Relaxed structures from a DFT study of the reaction O-H* + B(OEt)3 → O-B(OEt)2* + EtOH (first ligand exchange) on α-cristobalite SiO2(101) with 4.9 single silanols per nm²

They can include metastable forms and reference structures, such as a clean host or a free molecule. Learned potentials proposed many of the starting structures, and made any amorphous part.

A slab (BC6H31O67Si32), relaxed in r2SCAN+rVV10 with the first 40 atoms held:
137
Lattice="12.8567 0 0 -2.0524 12.6918 0 0 0 25" pbc="T T F"
H 7.08 2.814 6
H 3.353 5.987 6
H -0.375 9.16 6
H 8.755 12.333 6
H 1.73 0.184 6.474
H 10.859 3.357 6.474
H 7.132 6.53 6.474
H 3.405 9.703 6.474
O 5.86 1.102 7.332
O 2.133 4.275 7.332
O 11.262 7.448 7.332
O 7.535 10.621 7.332
Si 6.589 2.542 7.355
Si 2.862 5.715 7.355
Si -0.866 8.888 7.355
Si 8.264 12.061 7.355
Si 2.254 0.295 7.843
O 9.267 0.518 7.774
Si 11.383 3.467 7.843
O 5.539 3.691 7.774
Si 7.656 6.64 7.843
O 1.812 6.864 7.774
Si 3.929 9.813 7.843
O 10.941 10.037 7.774
O 0 2.816 7.898
O 9.129 5.989 7.898
O 5.402 9.162 7.898
O 1.675 12.335 7.898
Si 5.232 0.017 8.345
O 2.383 1.84 8.29
Si 1.505 3.19 8.345
O 11.512 5.013 8.29
Si 10.634 6.363 8.345
O 7.785 8.186 8.29
Si 6.907 9.536 8.345
O 4.058 11.358 8.29
O 7.806 2.577 8.414
O 4.078 5.75 8.414
O 0.351 8.923 8.414
O 9.481 12.096 8.414
Si 9.103 1.72 8.85
Si 10.776 11.241 8.847
O 10.41 2.67 8.865
Si 5.38 4.893 8.852
O 6.682 5.848 8.863
Si 1.649 8.067 8.858
O 2.954 9.018 8.864
O -0.772 12.188 8.867
O 5.272 0.619 9.839
O 1.533 3.784 9.846
O 10.683 7.004 9.822
O 6.935 10.168 9.828
O 8.876 1.16 10.345
O 10.528 10.687 10.341
O 5.198 4.329 10.353
O 1.448 7.529 10.371
O 9.274 5.255 11.18
Si 10.012 6.695 11.248
O 5.47 8.491 11.221
Si 4.633 0.37 11.296
O 0.134 2.09 11.307
Si 0.913 3.511 11.309
Si 6.269 9.9 11.269
O 1.783 11.649 11.294
O 3.624 1.588 11.612
O -0.122 4.711 11.644
O 8.942 7.852 11.588
O 5.261 11.105 11.626
Si 9.401 1.327 11.865
Si 5.687 4.535 11.884
Si 1.916 7.703 11.914
Si 11.026 10.807 11.871
O 10.867 0.677 12.007
O -0.352 10.18 12.003
O 7.167 3.93 12.105
O 3.394 7.095 12.125
O 9.538 2.881 12.295
Si 8.719 4.269 12.347
O 5.786 6.099 12.279
O 5.791 0.373 12.422
Si 12.387 1.058 12.405
O 2.078 3.54 12.427
O 11.164 6.714 12.386
Si 4.939 7.47 12.369
O 2 9.25 12.381
O 7.433 9.871 12.394
Si 1.154 10.633 12.386
O -1.724 12.338 12.39
Si 8.733 8.974 12.739
O 8.378 0.552 12.842
Si 3.422 2.7 12.777
O 4.654 3.747 12.834
Si -0.371 5.855 12.758
O 0.882 6.873 12.846
O 10.02 9.949 12.799
Si 5.073 12.223 12.79
O 8.936 5.016 13.786
O 5.121 8.178 13.827
O 1.221 11.407 13.811
O 12.51 1.779 13.852
H 9.835 4.97 14.141
H 3.37 1.004 14.198
O 3.268 1.965 14.21
O -0.712 5.15 14.191
H 8.626 7.285 14.19
H 6.023 8.206 14.172
O 8.415 8.227 14.151
O 4.955 11.523 14.242
H -0.386 4.249 14.31
H 4.684 10.599 14.267
H 8.368 11.819 14.442
H -1.168 8.967 14.512
H 0.621 11.101 14.524
H -0.069 1.225 14.608
H 1.238 8.785 15.231
C -0.862 9.183 15.539
O 9.87 10.956 15.534
C 8.674 11.75 15.491
O -0.661 10.615 15.663
B -1.749 11.46 15.694
H 0.295 7.406 15.791
O 0.518 0.116 15.885
H 10.935 0.068 15.854
C 0.425 8.484 15.895
H 7.471 10.048 15.978
H 2.582 0.029 16.155
H 11.176 8.892 16.198
H 6.661 11.605 16.199
H 1.834 1.62 16.273
C 7.606 11.076 16.316
C 1.72 0.572 16.545
H 0.717 8.704 16.923
H 7.882 11.062 17.371
C 1.598 0.385 18.038
H -0.562 12.02 18.288
H 0.735 0.927 18.427
H 2.494 0.76 18.535

A slab (BC6H31O67Si32), relaxed in r2SCAN+rVV10 with the first 40 atoms held:
137
Lattice="12.8567 0 0 -2.0524 12.6918 0 0 0 25" pbc="T T F"
H 7.08 2.814 6
H 3.353 5.987 6
H -0.375 9.16 6
H 8.755 12.333 6
H 1.73 0.184 6.474
H 10.859 3.357 6.474
H 7.132 6.53 6.474
H 3.405 9.703 6.474
O 5.86 1.102 7.332
O 2.133 4.275 7.332
O 11.262 7.448 7.332
O 7.535 10.621 7.332
Si 6.589 2.542 7.355
Si 2.862 5.715 7.355
Si -0.866 8.888 7.355
Si 8.264 12.061 7.355
Si 2.254 0.295 7.843
O 9.267 0.518 7.774
Si 11.383 3.467 7.843
O 5.539 3.691 7.774
Si 7.656 6.64 7.843
O 1.812 6.864 7.774
Si 3.929 9.813 7.843
O 10.941 10.037 7.774
O 0 2.816 7.898
O 9.129 5.989 7.898
O 5.402 9.162 7.898
O 1.675 12.335 7.898
Si 5.232 0.017 8.345
O 2.383 1.84 8.29
Si 1.505 3.19 8.345
O 11.512 5.013 8.29
Si 10.634 6.363 8.345
O 7.785 8.186 8.29
Si 6.907 9.536 8.345
O 4.058 11.358 8.29
O 7.806 2.577 8.414
O 4.078 5.75 8.414
O 0.351 8.923 8.414
O 9.481 12.096 8.414
Si 9.103 1.72 8.849
Si 10.774 11.239 8.849
O 10.409 2.672 8.864
Si 5.38 4.893 8.851
O 6.681 5.849 8.863
Si 1.65 8.067 8.857
O 2.955 9.019 8.864
O -0.773 12.187 8.867
O 5.275 0.634 9.832
O 1.529 3.778 9.849
O 10.679 7.006 9.822
O 6.931 10.177 9.823
O 8.887 1.153 10.344
O 10.52 10.673 10.34
O 5.202 4.326 10.351
O 1.455 7.524 10.368
O 9.275 5.274 11.199
O 5.488 8.499 11.231
Si 4.624 0.38 11.282
O 0.117 2.114 11.34
Si 0.914 3.524 11.319
Si 10.017 6.711 11.256
Si 6.273 9.916 11.268
O 1.776 11.66 11.255
O 3.615 1.598 11.603
O -0.106 4.736 11.649
O 8.959 7.877 11.606
O 5.257 11.114 11.625
Si 9.404 1.328 11.866
Si 5.696 4.535 11.88
Si 1.932 7.715 11.906
Si 11.034 10.805 11.864
O 10.867 0.671 12.027
O -0.344 10.173 11.979
O 7.175 3.929 12.104
O 3.407 7.103 12.122
O 9.549 2.885 12.282
O 5.796 6.099 12.27
O 5.773 0.375 12.416
Si 12.391 1.049 12.414
O 2.083 3.551 12.434
Si 8.725 4.27 12.353
O 11.175 6.734 12.389
Si 4.954 7.472 12.372
O 2.021 9.268 12.352
O 7.45 9.906 12.38
Si 1.16 10.642 12.352
O -1.704 12.342 12.352
Si 8.739 9.005 12.749
O 8.359 0.572 12.833
Si 3.427 2.706 12.776
O 4.661 3.749 12.831
Si -0.357 5.881 12.761
O 0.895 6.9 12.849
O 10.035 9.971 12.827
Si 5.061 12.235 12.785
O 8.941 4.995 13.802
O 5.133 8.167 13.835
O 1.227 11.419 13.776
O 12.543 1.724 13.883
H 3.389 1.006 14.189
O 3.281 1.966 14.207
H 9.842 4.949 14.153
O -0.699 5.19 14.2
H 8.635 7.35 14.244
H 6.039 8.22 14.169
O 8.379 8.277 14.16
O 4.944 11.541 14.241
H -0.917 8.835 14.34
H 4.606 10.64 14.274
H -0.322 4.317 14.36
H 0.593 11.115 14.462
H 7.827 11.493 14.463
H -0.136 1.119 14.626
H 10.683 0.279 15.02
H 1.423 8.873 15.256
C 8.029 12.117 15.333
C -0.722 9.081 15.388
O -0.662 10.526 15.496
H 7.07 12.493 15.691
H 0.564 7.416 15.756
B -1.784 11.264 15.797
C 0.589 8.502 15.856
O 9.881 10.645 15.921
H 11.292 8.724 15.981
O -1.659 12.627 15.974
H 0.426 12.67 16.02
H 1.653 1.53 16.14
C 8.715 11.322 16.415
C 1.629 0.493 16.472
H 8.061 10.531 16.786
H 0.774 8.753 16.902
H 8.999 11.961 17.256
C 1.678 0.384 17.977
H -0.378 12.029 18.291
H 2.59 0.848 18.355
H 0.821 0.886 18.429

A slab (BC6H31O67Si32), relaxed in r2SCAN+rVV10 with the first 40 atoms held:
137
Lattice="12.8567 0 0 -2.0524 12.6918 0 0 0 25" pbc="T T F"
H 7.08 2.814 6
H 3.353 5.987 6
H -0.375 9.16 6
H 8.755 12.333 6
H 1.73 0.184 6.474
H 10.859 3.357 6.474
H 7.132 6.53 6.474
H 3.405 9.703 6.474
O 5.86 1.102 7.332
O 2.133 4.275 7.332
O 11.262 7.448 7.332
O 7.535 10.621 7.332
Si 6.589 2.542 7.355
Si 2.862 5.715 7.355
Si -0.866 8.888 7.355
Si 8.264 12.061 7.355
Si 2.254 0.295 7.843
O 9.267 0.518 7.774
Si 11.383 3.467 7.843
O 5.539 3.691 7.774
Si 7.656 6.64 7.843
O 1.812 6.864 7.774
Si 3.929 9.813 7.843
O 10.941 10.037 7.774
O 0 2.816 7.898
O 9.129 5.989 7.898
O 5.402 9.162 7.898
O 1.675 12.335 7.898
Si 5.232 0.017 8.345
O 2.383 1.84 8.29
Si 1.505 3.19 8.345
O 11.512 5.013 8.29
Si 10.634 6.363 8.345
O 7.785 8.186 8.29
Si 6.907 9.536 8.345
O 4.058 11.358 8.29
O 7.806 2.577 8.414
O 4.078 5.75 8.414
O 0.351 8.923 8.414
O 9.481 12.096 8.414
Si 9.104 1.721 8.849
Si 10.775 11.239 8.848
O 10.409 2.672 8.864
Si 5.38 4.893 8.851
O 6.682 5.849 8.863
Si 1.649 8.067 8.857
O 2.954 9.018 8.864
O -0.773 12.187 8.867
O 5.275 0.633 9.833
O 1.527 3.78 9.849
O 10.684 7.006 9.821
O 6.932 10.172 9.826
O 8.889 1.159 10.346
O 10.52 10.675 10.34
O 5.2 4.327 10.352
O 1.449 7.523 10.367
O 9.272 5.274 11.19
O 5.474 8.499 11.227
Si 4.622 0.378 11.282
O 0.115 2.115 11.337
Si 0.912 3.525 11.318
Si 10.015 6.711 11.251
Si 6.268 9.911 11.269
O 1.771 11.658 11.255
O 3.614 1.597 11.603
O 8.954 7.877 11.59
O 5.259 11.116 11.623
O -0.108 4.737 11.652
Si 9.401 1.334 11.87
Si 5.69 4.536 11.882
Si 1.925 7.713 11.906
Si 11.03 10.807 11.866
O 10.864 0.679 12.036
O -0.349 10.174 11.985
O 7.171 3.933 12.105
O 3.398 7.097 12.12
O 9.544 2.891 12.289
Si 8.721 4.277 12.35
O 5.79 6.101 12.273
O 5.769 0.37 12.418
Si 12.39 1.053 12.416
O 2.081 3.55 12.434
O 11.167 6.733 12.388
Si 4.943 7.472 12.369
O 2.016 9.266 12.35
O 7.436 9.887 12.389
Si 1.156 10.64 12.354
O -1.709 12.344 12.356
Si 8.736 8.995 12.742
O 8.354 0.576 12.833
Si 3.423 2.703 12.776
O 4.658 3.747 12.832
Si -0.364 5.882 12.764
O 10.021 9.976 12.821
Si 5.06 12.235 12.785
O 0.888 6.901 12.853
O 8.936 5.017 13.793
O 5.116 8.169 13.832
O 1.226 11.414 13.779
O 12.55 1.733 13.882
H 9.836 4.975 14.145
H 3.382 1.002 14.187
O 3.274 1.961 14.206
O -0.711 5.189 14.201
H 8.614 7.303 14.191
H 6.018 8.227 14.172
O 8.416 8.248 14.153
O 4.949 11.539 14.24
H 4.593 10.645 14.274
H -0.336 4.315 14.359
H 7.839 11.556 14.447
H 0.578 11.118 14.456
H -0.119 1.134 14.627
H 0.003 8.796 14.636
H 11.105 8.851 14.882
H 10.698 0.325 15.042
C -0.788 9.09 15.33
C 8.034 12.162 15.332
O -0.681 10.53 15.462
H 7.073 12.537 15.686
B -1.791 11.275 15.793
O 9.869 10.664 15.909
O -1.649 12.632 15.994
H 0.437 12.639 16.048
H 1.692 1.511 16.194
C 8.704 11.341 16.405
C 1.647 0.469 16.506
H -0.658 7.33 16.53
C -0.615 8.412 16.667
H 8.041 10.548 16.754
H 0.348 8.664 17.113
H 8.986 11.961 17.261
H 11.444 8.704 17.351
C 1.684 0.328 18.009
H -0.409 11.968 18.3
H 2.609 0.751 18.403
H 0.842 0.849 18.466

A slab (BC6H31O67Si32), relaxed in r2SCAN+rVV10 with the first 40 atoms held:
137
Lattice="12.8567 0 0 -2.0524 12.6918 0 0 0 25" pbc="T T F"
H 7.08 2.814 6
H 3.353 5.987 6
H -0.375 9.16 6
H 8.755 12.333 6
H 1.73 0.184 6.474
H 10.859 3.357 6.474
H 7.132 6.53 6.474
H 3.405 9.703 6.474
O 5.86 1.102 7.332
O 2.133 4.275 7.332
O 11.262 7.448 7.332
O 7.535 10.621 7.332
Si 6.589 2.542 7.355
Si 2.862 5.715 7.355
Si -0.866 8.888 7.355
Si 8.264 12.061 7.355
Si 2.254 0.294 7.843
O 9.266 0.518 7.774
Si 11.383 3.467 7.843
O 5.539 3.691 7.774
Si 7.656 6.64 7.843
O 1.812 6.864 7.774
Si 3.929 9.813 7.843
O 10.942 10.037 7.774
O 0 2.816 7.898
O 9.129 5.989 7.898
O 5.402 9.162 7.898
O 1.675 12.335 7.898
Si 5.232 0.017 8.345
O 2.383 1.84 8.29
Si 1.505 3.19 8.345
O 11.512 5.013 8.29
Si 10.634 6.363 8.345
O 7.785 8.186 8.29
Si 6.907 9.536 8.345
O 4.058 11.358 8.29
O 7.806 2.577 8.414
O 4.078 5.75 8.414
O 0.351 8.923 8.414
O 9.48 12.096 8.414
Si 9.102 1.717 8.847
Si 10.777 11.243 8.838
O 10.408 2.67 8.865
Si 5.378 4.892 8.852
O 6.681 5.848 8.863
Si 1.651 8.067 8.858
O 2.954 9.019 8.864
O -0.771 12.19 8.867
O 5.281 0.617 9.842
O 1.553 3.799 9.839
O 10.641 6.995 9.834
O 6.942 10.176 9.823
O 8.877 1.121 10.328
O 5.19 4.315 10.346
O 10.541 10.674 10.325
O 1.459 7.525 10.371
O 5.535 8.465 11.224
Si 4.681 0.365 11.315
O 0.148 2.121 11.29
Si 0.944 3.53 11.307
O 9.311 5.264 11.28
Si 10.036 6.706 11.302
Si 6.305 9.888 11.272
O 1.846 11.639 11.33
O 3.659 1.567 11.65
O 5.273 11.07 11.645
O -0.082 4.727 11.655
O 8.982 7.86 11.71
Si 9.444 1.287 11.833
Si 11.094 10.834 11.827
O 10.914 0.627 11.938
Si 5.725 4.498 11.866
Si 1.969 7.686 11.902
O -0.3 10.167 11.942
O 7.193 3.855 12.035
O 3.448 7.073 12.076
O 9.586 2.84 12.239
O 5.842 6.061 12.261
O -1.624 12.372 12.307
O 5.852 0.373 12.43
Si 12.419 1.052 12.351
O 2.113 3.536 12.421
Si 8.731 4.207 12.371
O 11.236 6.746 12.389
Si 4.995 7.428 12.352
O 2.056 9.232 12.377
O 7.481 9.889 12.379
Si 1.194 10.602 12.381
O 8.447 0.509 12.836
Si 3.452 2.699 12.793
O 4.692 3.733 12.838
Si -0.317 5.87 12.773
Si 8.804 9.052 12.787
O 10.085 10.041 12.8
Si 5.124 12.204 12.798
O 0.952 6.868 12.859
O 12.499 1.736 13.821
O 5.155 8.118 13.823
O 1.2 11.331 13.837
O 8.829 4.813 13.868
H 3.394 1.034 14.247
O 3.279 1.992 14.24
H 9.7 5.05 14.204
O -0.644 5.183 14.214
H 6.025 8.049 14.232
H -0.364 4.267 14.326
O 8.605 8.445 14.277
H 4.7 10.612 14.293
O 5.024 11.519 14.262
H -1.286 8.743 14.485
H 0.554 11.006 14.49
H 12.609 1.122 14.57
H 8.971 9.035 14.959
H 7.667 11.011 15.021
H 8.658 12.466 14.997
H 1.116 8.734 15.221
C -1.005 9.004 15.508
O -0.899 10.446 15.597
O 9.594 10.71 15.615
C 8.426 11.568 15.573
B 10.848 11.243 15.68
H 0.261 7.312 15.811
O -1.849 12.599 15.838
C 0.321 8.398 15.889
H 1.502 1.472 15.991
H 0.232 12.587 15.959
H 11.056 8.669 16.178
C 1.437 0.45 16.364
H 0.589 8.664 16.913
H 7.029 12.499 16.889
C 7.946 11.912 16.96
H 7.731 11.007 17.53
H 8.694 12.498 17.496
C 1.429 0.399 17.872
H -0.65 12.058 18.227
H 0.564 0.929 18.271
H 2.333 0.869 18.263

A slab (BC4H25O66Si32), relaxed in r2SCAN+rVV10 with the first 40 atoms held:
128
Lattice="12.8567 0 0 -2.0524 12.6918 0 0 0 25" pbc="T T F"
H 7.08 2.814 6
H 3.353 5.987 6
H -0.375 9.16 6
H 8.755 12.333 6
H 1.73 0.184 6.474
H 10.859 3.357 6.474
H 7.132 6.53 6.474
H 3.405 9.703 6.474
O 5.86 1.102 7.332
O 2.133 4.275 7.332
O 11.262 7.448 7.332
O 7.535 10.621 7.332
Si 6.589 2.542 7.355
Si 2.862 5.715 7.355
Si -0.866 8.888 7.355
Si 8.264 12.061 7.355
Si 2.254 0.295 7.843
O 9.267 0.518 7.774
Si 11.383 3.467 7.843
O 5.539 3.691 7.774
Si 7.656 6.64 7.843
O 1.812 6.864 7.774
Si 3.929 9.813 7.843
O 10.941 10.037 7.774
O 0 2.816 7.898
O 9.129 5.989 7.898
O 5.402 9.162 7.898
O 1.675 12.335 7.898
Si 5.232 0.017 8.345
O 2.383 1.84 8.29
Si 1.505 3.19 8.345
O 11.512 5.013 8.29
Si 10.634 6.363 8.345
O 7.785 8.186 8.29
Si 6.907 9.536 8.345
O 4.058 11.358 8.29
O 7.806 2.577 8.414
O 4.078 5.75 8.414
O 0.351 8.923 8.414
O 9.481 12.096 8.414
Si 9.108 1.72 8.854
O 10.408 2.678 8.863
Si 5.378 4.892 8.856
O 6.681 5.847 8.863
Si 1.65 8.065 8.85
O 2.952 9.021 8.864
Si 10.776 11.238 8.851
O -0.773 12.188 8.865
O 5.233 0.636 9.838
O 1.524 3.846 9.814
O 10.666 7.006 9.823
O 6.937 10.177 9.822
O 1.461 7.481 10.346
O 10.545 10.667 10.344
O 8.938 1.158 10.359
O 5.189 4.331 10.361
O 0.113 2.153 11.235
O 9.195 5.344 11.223
O 5.456 8.526 11.228
Si 4.594 0.425 11.305
Si 0.864 3.589 11.256
Si 9.985 6.758 11.257
Si 6.257 9.936 11.259
O 1.726 11.715 11.32
O 3.602 1.653 11.645
O -0.179 4.779 11.591
O 8.966 7.965 11.584
O 5.252 11.152 11.588
Si 9.41 1.376 11.896
Si 5.658 4.548 11.899
Si 1.922 7.697 11.882
Si 11.038 10.856 11.874
O 7.131 3.939 12.147
O -0.353 10.212 12.056
O 10.886 0.783 12.158
O 3.397 7.105 12.151
O 9.51 2.943 12.278
O 5.78 6.117 12.269
O 2.027 9.264 12.256
O -1.675 12.414 12.27
O 5.775 0.425 12.408
Si 12.443 1.127 12.384
O 2.03 3.651 12.368
Si 8.677 4.319 12.374
O 11.137 6.768 12.395
Si 4.944 7.492 12.372
O 7.411 9.938 12.393
Si 1.169 10.627 12.382
Si -0.396 5.902 12.74
Si 8.73 9.072 12.744
O 8.357 0.59 12.835
Si 3.335 2.783 12.782
O 0.872 6.904 12.827
O 9.998 10.073 12.84
Si 5.051 12.26 12.757
O 4.613 3.778 12.862
O -0.151 1.82 13.836
O 8.904 5.031 13.827
O 5.161 8.198 13.83
O 1.284 11.23 13.864
H 0.772 1.814 14.138
O 2.921 2.123 14.195
H 9.805 4.98 14.174
O -0.723 5.179 14.164
H 6.068 8.178 14.168
O 8.387 8.324 14.15
H 4.957 10.574 14.23
O 4.83 11.528 14.188
H -0.379 4.287 14.292
H 8.695 7.415 14.251
H 3.448 1.38 14.575
H 2.475 8.887 14.686
B 1.958 11.485 15.028
H 6.462 1.617 15.14
H 0.017 9.221 15.102
O 4.269 0.113 15.304
H 0.555 7.655 15.713
C 2.102 9.137 15.681
H 5.152 2.576 15.847
C 0.653 8.734 15.844
O 2.308 10.537 15.928
C 5.853 1.762 16.034
C 5.134 0.486 16.399
H 2.73 8.62 16.407
H 3.782 12.363 16.576
H 0.29 8.997 16.839
H 6.513 2.059 16.85
H 4.515 0.616 17.291

A slab (BC4H25O66Si32), relaxed in r2SCAN+rVV10 with the first 40 atoms held:
128
Lattice="12.8567 0 0 -2.0524 12.6918 0 0 0 25" pbc="T T F"
H 7.08 2.814 6
H 3.353 5.987 6
H -0.375 9.16 6
H 8.755 12.333 6
H 1.73 0.184 6.474
H 10.859 3.357 6.474
H 7.132 6.53 6.474
H 3.405 9.703 6.474
O 5.86 1.102 7.332
O 2.133 4.275 7.332
O 11.262 7.448 7.332
O 7.535 10.621 7.332
Si 6.589 2.542 7.355
Si 2.862 5.715 7.355
Si -0.866 8.888 7.355
Si 8.264 12.061 7.355
Si 2.254 0.295 7.843
O 9.267 0.518 7.774
Si 11.383 3.467 7.843
O 5.539 3.691 7.774
Si 7.656 6.64 7.843
O 1.812 6.864 7.774
Si 3.929 9.813 7.843
O 10.941 10.037 7.774
O 0 2.816 7.898
O 9.129 5.989 7.898
O 5.402 9.162 7.898
O 1.675 12.335 7.898
Si 5.232 0.017 8.345
O 2.383 1.84 8.29
Si 1.505 3.19 8.345
O 11.512 5.013 8.29
Si 10.634 6.363 8.345
O 7.785 8.186 8.29
Si 6.907 9.536 8.345
O 4.058 11.358 8.29
O 7.806 2.577 8.414
O 4.078 5.75 8.414
O 0.351 8.923 8.414
O 9.481 12.096 8.414
Si 10.774 11.237 8.848
Si 9.108 1.719 8.854
O 10.408 2.677 8.863
Si 5.378 4.892 8.854
O 6.68 5.847 8.864
Si 1.651 8.066 8.855
O 2.953 9.022 8.864
O -0.773 12.186 8.867
O 5.238 0.633 9.839
O 1.526 3.838 9.818
O 10.669 7.003 9.824
O 6.941 10.182 9.819
O 10.512 10.661 10.332
O 8.94 1.153 10.359
O 5.188 4.321 10.355
O 1.472 7.511 10.365
O 0.125 2.134 11.239
O 9.217 5.321 11.221
O 5.48 8.509 11.211
Si 4.604 0.404 11.307
Si 0.874 3.571 11.263
Si 9.996 6.741 11.259
Si 6.268 9.926 11.256
O 1.75 11.685 11.305
O -0.169 4.759 11.604
O 8.967 7.937 11.594
O 5.254 11.13 11.597
O 3.603 1.621 11.657
Si 9.416 1.356 11.896
Si 5.668 4.53 11.89
Si 1.932 7.705 11.907
Si 11.034 10.833 11.851
O -0.354 10.179 11.972
O 10.894 0.761 12.149
O 7.143 3.924 12.129
O 3.413 7.121 12.162
O 9.519 2.921 12.286
O 5.787 6.099 12.259
O 2.017 9.263 12.334
O -1.667 12.388 12.258
O 5.783 0.405 12.412
Si 12.452 1.1 12.38
O 2.042 3.627 12.374
Si 8.688 4.299 12.37
O 11.151 6.756 12.394
Si 4.969 7.484 12.364
O 7.426 9.93 12.385
Si 1.144 10.622 12.365
Si -0.386 5.888 12.745
Si 8.738 9.057 12.743
O 8.366 0.566 12.834
Si 3.349 2.762 12.786
O 0.885 6.886 12.834
O 10.015 10.046 12.835
Si 5.056 12.239 12.766
O 4.628 3.756 12.854
O -0.143 1.78 13.838
O 8.905 5.013 13.823
O 5.225 8.192 13.814
O 1.15 11.288 13.826
H 0.779 1.777 14.139
H 6.137 8.161 14.137
O 2.951 2.114 14.21
H 9.804 4.958 14.176
O -0.722 5.177 14.172
O 8.384 8.321 14.154
H 5.002 10.554 14.233
O 4.842 11.504 14.196
H -0.356 4.298 14.323
H 8.703 7.418 14.268
H 3.484 1.373 14.582
H 3.019 8.353 14.924
H 0.647 9.188 14.953
B 1.755 11.479 15.037
O 4.274 0.053 15.287
H 6.463 1.552 15.383
H 1.923 7.186 15.673
C 2.365 8.178 15.778
C 1.278 9.221 15.846
O 1.848 10.53 15.996
H 5.106 2.453 16.082
C 5.8 1.627 16.247
C 5.063 0.328 16.463
H 3.704 12.192 16.612
H 2.976 8.196 16.682
H 0.637 9.065 16.716
H 6.405 1.859 17.124
H 4.394 0.381 17.326

A slab (BC4H25O66Si32), relaxed in r2SCAN+rVV10 with the first 40 atoms held:
128
Lattice="12.8567 0 0 -2.0524 12.6918 0 0 0 25" pbc="T T F"
H 7.08 2.814 6
H 3.353 5.987 6
H -0.375 9.16 6
H 8.755 12.333 6
H 1.73 0.184 6.474
H 10.859 3.357 6.474
H 7.132 6.53 6.474
H 3.405 9.703 6.474
O 5.86 1.102 7.332
O 2.133 4.275 7.332
O 11.262 7.448 7.332
O 7.535 10.621 7.332
Si 6.589 2.542 7.355
Si 2.862 5.715 7.355
Si -0.866 8.888 7.355
Si 8.264 12.061 7.355
Si 2.254 0.295 7.843
O 9.267 0.518 7.774
Si 11.383 3.467 7.843
O 5.539 3.691 7.774
Si 7.656 6.64 7.843
O 1.812 6.864 7.774
Si 3.929 9.813 7.843
O 10.941 10.037 7.774
O 0 2.816 7.898
O 9.129 5.989 7.898
O 5.402 9.162 7.898
O 1.675 12.335 7.898
Si 5.232 0.017 8.345
O 2.383 1.84 8.29
Si 1.505 3.19 8.345
O 11.512 5.013 8.29
Si 10.634 6.363 8.345
O 7.785 8.186 8.29
Si 6.907 9.536 8.345
O 4.058 11.358 8.29
O 7.806 2.577 8.414
O 4.078 5.75 8.414
O 0.351 8.923 8.414
O 9.481 12.096 8.414
Si 9.108 1.722 8.849
O 10.408 2.678 8.862
Si 5.377 4.891 8.854
O 6.679 5.848 8.863
Si 1.65 8.065 8.854
O 2.954 9.019 8.864
Si 10.778 11.238 8.852
O -0.774 12.191 8.864
O 5.263 0.643 9.829
O 1.531 3.831 9.824
O 10.671 7.008 9.82
O 6.896 10.165 9.835
O 8.935 1.153 10.349
O 5.188 4.308 10.35
O 10.554 10.67 10.347
O 1.454 7.496 10.353
O 0.093 2.152 11.237
O 9.17 5.361 11.205
Si 9.98 6.762 11.249
O 1.739 11.681 11.248
Si 4.589 0.397 11.271
Si 0.865 3.576 11.266
O 5.456 8.531 11.306
Si 6.252 9.942 11.297
O 3.572 1.615 11.583
O -0.164 4.774 11.601
O 8.973 7.979 11.571
O 5.258 11.161 11.664
Si 9.411 1.393 11.878
Si 5.656 4.519 11.887
Si 1.918 7.7 11.892
Si 11.057 10.86 11.876
O 7.134 3.918 12.136
O 3.384 7.075 12.138
O -0.331 10.233 12.059
O 10.872 0.769 12.151
O 9.538 2.964 12.236
O 5.766 6.086 12.254
O 2.036 9.259 12.29
O -1.674 12.421 12.271
O 5.741 0.427 12.406
Si 12.426 1.12 12.381
O 2.024 3.597 12.396
Si 8.676 4.322 12.354
O 11.126 6.755 12.391
Si 4.927 7.457 12.406
O 7.436 9.953 12.401
Si 1.2 10.64 12.377
Si 3.344 2.723 12.741
Si -0.402 5.9 12.742
Si 8.751 9.077 12.741
O 8.339 0.65 12.825
O 4.611 3.725 12.836
O 0.859 6.906 12.828
O 10.019 10.076 12.842
Si 5.042 12.315 12.782
O -0.19 1.809 13.841
O 8.905 5.025 13.811
O 1.365 11.344 13.827
O 5.09 8.072 13.9
O 3 1.974 14.147
O 8.43 8.322 14.148
H 0.721 1.773 14.166
H 9.81 4.979 14.151
O -0.744 5.178 14.163
H 8.71 7.402 14.228
O 4.889 11.689 14.244
H 3.336 1.075 14.257
H -0.387 4.294 14.305
H 5.983 8.164 14.255
H 2.068 10.979 14.413
H 2.541 7.77 14.908
H 7.307 10.754 14.935
B 4.639 10.757 15.205
H 1.162 8.802 15.331
O 3.35 10.312 15.347
C 2.057 8.312 15.719
O 5.61 10.327 16.049
C 6.933 10.886 15.953
H 6.875 11.961 16.148
C 3.011 9.308 16.329
H 1.745 7.589 16.474
H 3.927 8.825 16.665
H 7.874 9.127 16.743
H 8.832 10.602 16.894
C 7.821 10.194 16.954
H 2.558 9.826 17.179
H 7.446 10.337 17.968
